Relaxed structures from a DFT study of gaseous IrMe2; name: dimethyliridium

They can include metastable forms and fragments. An ion may have rearranged or come apart. Learned potentials proposed many of the starting structures.

The neutral form of IrMe2 (2 C, 6 H and 1 Ir atoms, doublet), relaxed in ωB97X-D3(BJ):
9
pbc="F F F"
Ir -0.977 0.092 -0.062
C 0.193 0.7 -1.542
H 0.865 1.522 -1.282
H 0.759 -0.096 -2.03
H -0.565 1.081 -2.259
C -0.137 -0.706 1.546
H -1.037 -0.931 2.158
H 0.397 -1.641 1.361
H 0.502 -0.023 2.11

The cation of IrMe2 (2 C, 6 H and 1 Ir atoms, charge +1, triplet), relaxed in ωB97X-D3(BJ):
9
pbc="F F F"
Ir -1.168 0.1 -0.082
C 0.165 0.662 -1.449
H 0.8 1.438 -1.012
H 0.749 -0.21 -1.754
H -0.413 1.061 -2.292
C -0.152 -0.664 1.449
H -0.9 -0.947 2.201
H 0.397 -1.542 1.097
H 0.523 0.101 1.842

The anion of IrMe2 (2 C, 6 H and 1 Ir atoms, charge -1, singlet), relaxed in ωB97X-D3(BJ):
9
pbc="F F F"
Ir -0.939 0.083 -0.062
C 0.192 0.707 -1.553
H 0.856 1.553 -1.315
H 0.767 -0.08 -2.065
H -0.573 1.081 -2.275
C -0.14 -0.712 1.556
H -1.046 -0.936 2.168
H 0.39 -1.664 1.396
H 0.493 -0.032 2.148
